Relaxed surfaces of BaTiN2 (P4/nmm)

Miller indices refer to the conventional cell with roughly a = 4.0 Å, c = 8.1 Å. A slab's termination, or an adsorbate's site, needn't be the most stable one. Unless it was free, the lattice is the bulk crystal's, which may come from another functional.

A (001) slab (4 Ba, 8 N and 4 Ti atoms), relaxed in r2SCAN:
16
Lattice="3.9849 0 0 0 3.9849 0 0 0 29.1624" pbc="T T F"
Ba 2.989 2.989 7.875
N 0.996 0.996 8.124
Ti 0.996 0.996 9.925
N 2.989 0.996 10.562
N 0.996 2.989 10.562
Ti 2.989 2.989 11.199
N 2.989 2.989 13.012
Ba 0.996 0.996 13.22
Ba 2.989 2.989 15.943
N 0.996 0.996 16.15
Ti 0.996 0.996 17.963
N 2.989 0.996 18.601
N 0.996 2.989 18.601
Ti 2.989 2.989 19.238
N 2.989 2.989 21.039
Ba 0.996 0.996 21.287

A (001) slab (2 Ba, 4 N and 2 Ti atoms), relaxed in RPBE:
8
Lattice="4.0257 0 0 0 4.0257 0 0 0 21.2001" pbc="T T F"
Ba 3.019 3.019 7.877
N 1.006 1.006 8.127
Ti 1.006 1.006 9.95
N 3.019 1.006 10.6
N 1.006 3.019 10.6
Ti 3.019 3.019 11.25
N 3.019 3.019 13.073
Ba 1.006 1.006 13.323

A (001) slab with H added as an adsorbate (4 Ba, 1 H, 8 N and 4 Ti atoms, net moment 0.5 μB), relaxed in RPBE with the first 10 atoms held:
17
Lattice="4.0257 4.0257 0 -4.0257 4.0257 0 0 0 21.2001" pbc="T T F"
Ba -1.006 3.019 6.627
Ba 3.019 3.019 6.627
N 1.006 1.006 6.877
N 1.006 5.032 6.877
Ti 1.006 1.006 8.7
Ti 1.006 5.032 8.7
N -1.006 1.006 9.35
N -3.019 3.019 9.35
N 1.006 3.019 9.35
N -1.006 5.032 9.35
Ti -1.006 3.02 9.934
Ti 3.019 3.02 9.982
N -1.006 3.02 11.845
N 3.02 3.02 11.794
Ba 1.007 1.007 12.117
Ba 1.007 5.033 12.117
H -1.005 3.021 12.887
